Relaxed structures: RbMgSb

Films of RbMgSb with (100) faces were cut to different thicknesses. Each has the bulk's composition, and bare surfaces. Indices refer to the conventional cell of the ordered crystal (P4/nmm). The in-plane lattice was held at the bulk's, and all atoms relaxed.

The (100) surface of RbMgSb (P4/nmm), 7.3 Å film, relaxed in HSE06 (our DFT code):
9
Lattice="4.8847 0 0 0 8.5826 0 0 0 17.8498" pbc="T T F"
Rb 2.442 3.054 6.313
Sb 2.442 7.119 6.404
Mg 0 8.339 6.781
Sb 0 1.764 8.925
Rb 0 5.491 8.925
Mg 2.442 8.578 8.925
Mg 0 8.339 11.069
Sb 2.442 7.119 11.445
Rb 2.442 3.054 11.537

The (100) surface of RbMgSb (P4/nmm), 7.3 Å film, relaxed in PBEsol (VASP):
9
Lattice="4.8534 0 0 0 8.4774 0 0 0 17.8498" pbc="T T F"
Rb 2.427 3.027 6.349
Sb 2.427 6.995 6.411
Mg 0 8.248 6.777
Sb 0 1.767 8.925
Rb 0 5.442 8.925
Mg 2.427 8.463 8.925
Mg 0 8.248 11.072
Sb 2.427 6.995 11.439
Rb 2.427 3.027 11.501

The (100) surface of RbMgSb (P4/nmm), 7.3 Å film, relaxed in r2SCAN (our DFT code):
9
Lattice="4.8919 0 0 0 8.5614 0 0 0 17.8498" pbc="T T F"
Rb 2.446 3.061 6.296
Sb 2.446 7.097 6.411
Mg 0 8.313 6.778
Mg 2.446 0.006 8.925
Sb 0 1.755 8.925
Rb 0 5.463 8.925
Mg 0 8.313 11.071
Sb 2.446 7.097 11.438
Rb 2.446 3.061 11.554

The (100) surface of RbMgSb (P4/nmm), 7.3 Å film, relaxed in LDA (our DFT code):
9
Lattice="4.7838 0 0 0 8.2938 0 0 0 17.8498" pbc="T T F"
Rb 2.392 3 6.421
Sb 2.392 6.809 6.46
Mg 0 8.064 6.778
Sb 0 1.727 8.925
Rb 0 5.328 8.925
Mg 2.392 8.278 8.925
Mg 0 8.064 11.071
Rb 2.392 3 11.429
Sb 2.392 6.809 11.389

The (100) surface of RbMgSb (P4/nmm), 12.1 Å film, relaxed in HSE06 (our DFT code):
15
Lattice="4.8847 0 0 0 8.5826 0 0 0 22.6996" pbc="T T F"
Rb 2.442 3.095 6.299
Sb 2.442 7.003 6.459
Mg 0 8.268 6.742
Sb 0 1.71 8.833
Mg 2.442 0.02 8.867
Rb 0 5.532 8.986
Mg 0 0.079 11.35
Rb 2.442 3.027 11.35
Sb 2.442 7.081 11.35
Rb 0 5.532 13.714
Mg 2.442 0.02 13.833
Sb 0 1.71 13.867
Mg 0 8.268 15.957
Sb 2.442 7.003 16.241
Rb 2.442 3.095 16.401

The (100) surface of RbMgSb (P4/nmm), 12.1 Å film, relaxed in PBEsol (VASP):
15
Lattice="4.8534 0 0 0 8.4774 0 0 0 22.6996" pbc="T T F"
Rb 2.427 3.05 6.348
Sb 2.427 6.884 6.487
Mg 0 8.179 6.76
Mg 2.427 0.018 8.884
Sb 0 1.72 8.855
Rb 0 5.474 9.001
Mg 0 0.079 11.35
Rb 2.427 3.001 11.35
Sb 2.427 6.958 11.35
Rb 0 5.474 13.699
Mg 2.427 0.018 13.815
Sb 0 1.72 13.844
Mg 0 8.179 15.94
Sb 2.427 6.884 16.213
Rb 2.427 3.05 16.351

The (100) surface of RbMgSb (P4/nmm), 12.1 Å film, relaxed in r2SCAN (our DFT code):
15
Lattice="4.8919 0 0 0 8.5614 0 0 0 22.6996" pbc="T T F"
Rb 2.446 3.084 6.277
Sb 2.446 6.985 6.463
Mg 0 8.243 6.742
Sb 0 1.706 8.834
Mg 2.446 0.027 8.868
Rb 0 5.504 8.987
Mg 0 0.081 11.35
Rb 2.446 3.045 11.35
Sb 2.446 7.064 11.35
Rb 0 5.504 13.712
Mg 2.446 0.027 13.832
Sb 0 1.706 13.866
Mg 0 8.243 15.957
Sb 2.446 6.985 16.237
Rb 2.446 3.084 16.423

The (100) surface of RbMgSb (P4/nmm), 12.1 Å film, relaxed in LDA (our DFT code):
15
Lattice="4.7838 0 0 0 8.2938 0 0 0 22.6996" pbc="T T F"
Rb 2.392 2.999 6.444
Sb 2.392 6.711 6.571
Mg 0 8 6.806
Mg 2.392 0.019 8.923
Sb 0 1.693 8.891
Rb 0 5.351 9.039
Mg 0 0.078 11.35
Rb 2.392 2.961 11.35
Sb 2.392 6.789 11.35
Rb 0 5.351 13.661
Mg 2.392 0.019 13.776
Sb 0 1.693 13.809
Mg 0 8 15.894
Sb 2.392 6.711 16.129
Rb 2.392 2.999 16.256

The (100) surface of RbMgSb (P4/nmm), 17.0 Å film, relaxed in HSE06 (our DFT code):
21
Lattice="4.8847 0 0 0 8.5826 0 0 0 27.5495" pbc="T T F"
Rb 2.442 3.065 6.277
Sb 2.442 6.949 6.47
Mg 0 8.223 6.729
Sb 0 1.678 8.797
Mg 2.442 8.574 8.859
Rb 0 5.499 8.992
Mg 0 0.071 11.319
Rb 2.442 3.047 11.306
Sb 2.442 7.056 11.361
Mg 2.442 0.084 13.775
Sb 0 1.712 13.775
Rb 0 5.651 13.775
Mg 0 0.071 16.23
Rb 2.442 3.047 16.243
Sb 2.442 7.056 16.189
Rb 0 5.499 18.558
Mg 2.442 8.574 18.691
Sb 0 1.678 18.752
Mg 0 8.223 20.821
Sb 2.442 6.949 21.079
Rb 2.442 3.065 21.272

The (100) surface of RbMgSb (P4/nmm), 17.0 Å film, relaxed in PBEsol (VASP):
21
Lattice="4.8534 0 0 0 8.4774 0 0 0 27.5495" pbc="T T F"
Rb 2.427 3.018 6.344
Sb 2.427 6.832 6.518
Mg 0 8.136 6.764
Sb 0 1.689 8.838
Mg 2.427 8.467 8.895
Rb 0 5.442 9.024
Mg 0 0.07 11.338
Rb 2.427 3.017 11.323
Sb 2.427 6.934 11.379
Mg 2.427 0.084 13.775
Sb 0 1.724 13.775
Rb 0 5.581 13.775
Mg 0 0.07 16.212
Rb 2.427 3.017 16.226
Sb 2.427 6.934 16.17
Rb 0 5.442 18.526
Sb 0 1.689 18.712
Mg 2.427 8.467 18.654
Mg 0 8.136 20.785
Sb 2.427 6.832 21.032
Rb 2.427 3.018 21.206

The (100) surface of RbMgSb (P4/nmm), 17.0 Å film, relaxed in r2SCAN (our DFT code):
21
Lattice="4.8919 0 0 0 8.5614 0 0 0 27.5495" pbc="T T F"
Rb 2.446 3.05 6.253
Sb 2.446 6.927 6.472
Mg 0 8.194 6.727
Sb 0 1.672 8.795
Mg 2.446 8.557 8.857
Rb 0 5.47 8.994
Mg 0 0.075 11.319
Rb 2.446 3.063 11.301
Sb 2.446 7.043 11.36
Mg 2.446 0.092 13.775
Sb 0 1.715 13.775
Rb 0 5.628 13.775
Mg 0 0.075 16.23
Rb 2.446 3.063 16.249
Sb 2.446 7.043 16.19
Rb 0 5.47 18.555
Mg 2.446 8.557 18.692
Sb 0 1.672 18.755
Mg 0 8.194 20.822
Sb 2.446 6.927 21.077
Rb 2.446 3.05 21.297

The (100) surface of RbMgSb (P4/nmm), 17.0 Å film, relaxed in LDA (our DFT code):
21
Lattice="4.7838 0 0 0 8.2938 0 0 0 27.5495" pbc="T T F"
Rb 2.392 2.957 6.473
Sb 2.392 6.659 6.639
Mg 0 7.955 6.849
Sb 0 1.662 8.909
Mg 2.392 8.285 8.972
Rb 0 5.318 9.1
Mg 0 0.071 11.377
Rb 2.392 2.975 11.354
Sb 2.392 6.769 11.419
Mg 2.392 0.089 13.775
Sb 0 1.71 13.775
Rb 0 5.448 13.775
Sb 2.392 6.769 16.131
Mg 0 0.071 16.173
Rb 2.392 2.975 16.195
Rb 0 5.318 18.449
Sb 0 1.662 18.64
Mg 2.392 8.285 18.578
Mg 0 7.955 20.7
Sb 2.392 6.659 20.91
Rb 2.392 2.957 21.077

The (100) surface of RbMgSb (P4/nmm), 21.8 Å film, relaxed in HSE06 (our DFT code):
27
Lattice="4.8847 0 0 0 8.5826 0 0 0 32.3993" pbc="T T F"
Rb 2.442 3.039 6.26
Sb 2.442 6.913 6.463
Mg 0 8.189 6.714
Sb 0 1.65 8.774
Mg 2.442 8.547 8.845
Rb 0 5.473 8.985
Mg 0 0.052 11.301
Rb 2.442 3.029 11.279
Sb 2.442 7.035 11.357
Sb 0 1.703 13.739
Mg 2.442 0.078 13.764
Rb 0 5.645 13.773
Mg 0 0.085 16.2
Rb 2.442 3.09 16.2
Sb 2.442 7.055 16.2
Mg 2.442 0.078 18.636
Rb 0 5.645 18.626
Sb 0 1.703 18.66
Sb 2.442 7.035 21.042
Mg 0 0.052 21.098
Rb 2.442 3.029 21.12
Rb 0 5.473 23.414
Sb 0 1.65 23.625
Mg 2.442 8.547 23.554
Mg 0 8.189 25.685
Sb 2.442 6.913 25.936
Rb 2.442 3.039 26.139

The (100) surface of RbMgSb (P4/nmm), 21.8 Å film, relaxed in PBEsol (VASP):
27
Lattice="4.8534 0 0 0 8.4774 0 0 0 32.3993" pbc="T T F"
Rb 2.427 2.991 6.344
Sb 2.427 6.797 6.529
Mg 0 8.104 6.767
Sb 0 1.662 8.832
Mg 2.427 8.441 8.9
Rb 0 5.415 9.035
Mg 0 0.051 11.336
Rb 2.427 2.999 11.314
Sb 2.427 6.914 11.393
Mg 2.427 0.077 13.782
Sb 0 1.714 13.757
Rb 0 5.574 13.791
Mg 0 0.083 16.2
Rb 2.427 3.054 16.2
Sb 2.427 6.933 16.2
Mg 2.427 0.077 18.618
Sb 0 1.714 18.642
Rb 0 5.574 18.608
Sb 2.427 6.914 21.006
Mg 0 0.051 21.063
Rb 2.427 2.999 21.085
Rb 0 5.415 23.365
Mg 2.427 8.441 23.5
Sb 0 1.662 23.567
Mg 0 8.104 25.632
Sb 2.427 6.797 25.87
Rb 2.427 2.991 26.055

The (100) surface of RbMgSb (P4/nmm), 21.8 Å film, relaxed in r2SCAN (our DFT code):
27
Lattice="4.8919 0 0 0 8.5614 0 0 0 32.3993" pbc="T T F"
Rb 2.446 3.024 6.236
Sb 2.446 6.894 6.462
Mg 0 8.163 6.711
Sb 0 1.644 8.772
Mg 2.446 8.531 8.842
Rb 0 5.443 8.984
Mg 0 0.053 11.299
Rb 2.446 3.044 11.273
Sb 2.446 7.019 11.353
Sb 0 1.701 13.738
Mg 2.446 0.081 13.761
Rb 0 5.617 13.773
Mg 0 0.088 16.2
Rb 2.446 3.101 16.2
Sb 2.446 7.04 16.2
Mg 2.446 0.081 18.638
Rb 0 5.617 18.627
Sb 0 1.701 18.662
Sb 2.446 7.019 21.046
Mg 0 0.053 21.1
Rb 2.446 3.044 21.126
Rb 0 5.443 23.415
Sb 0 1.644 23.628
Mg 2.446 8.531 23.557
Mg 0 8.163 25.689
Sb 2.446 6.894 25.937
Rb 2.446 3.024 26.164

The (100) surface of RbMgSb (P4/nmm), 21.8 Å film, relaxed in LDA (our DFT code):
27
Lattice="4.7838 0 0 0 8.2938 0 0 0 32.3993" pbc="T T F"
Rb 2.392 2.932 6.509
Sb 2.392 6.618 6.689
Mg 0 7.918 6.888
Sb 0 1.632 8.939
Mg 2.392 8.256 9.012
Rb 0 5.289 9.15
Mg 0 0.052 11.411
Rb 2.392 2.956 11.38
Sb 2.392 6.748 11.47
Mg 2.392 0.084 13.818
Sb 0 1.702 13.792
Rb 0 5.444 13.831
Mg 0 0.089 16.2
Rb 2.392 3.012 16.2
Sb 2.392 6.775 16.2
Mg 2.392 0.084 18.581
Sb 0 1.702 18.608
Rb 0 5.444 18.568
Sb 2.392 6.748 20.929
Mg 0 0.052 20.988
Rb 2.392 2.956 21.02
Rb 0 5.289 23.249
Mg 2.392 8.256 23.387
Sb 0 1.632 23.46
Mg 0 7.918 25.512
Sb 2.392 6.618 25.71
Rb 2.392 2.932 25.89
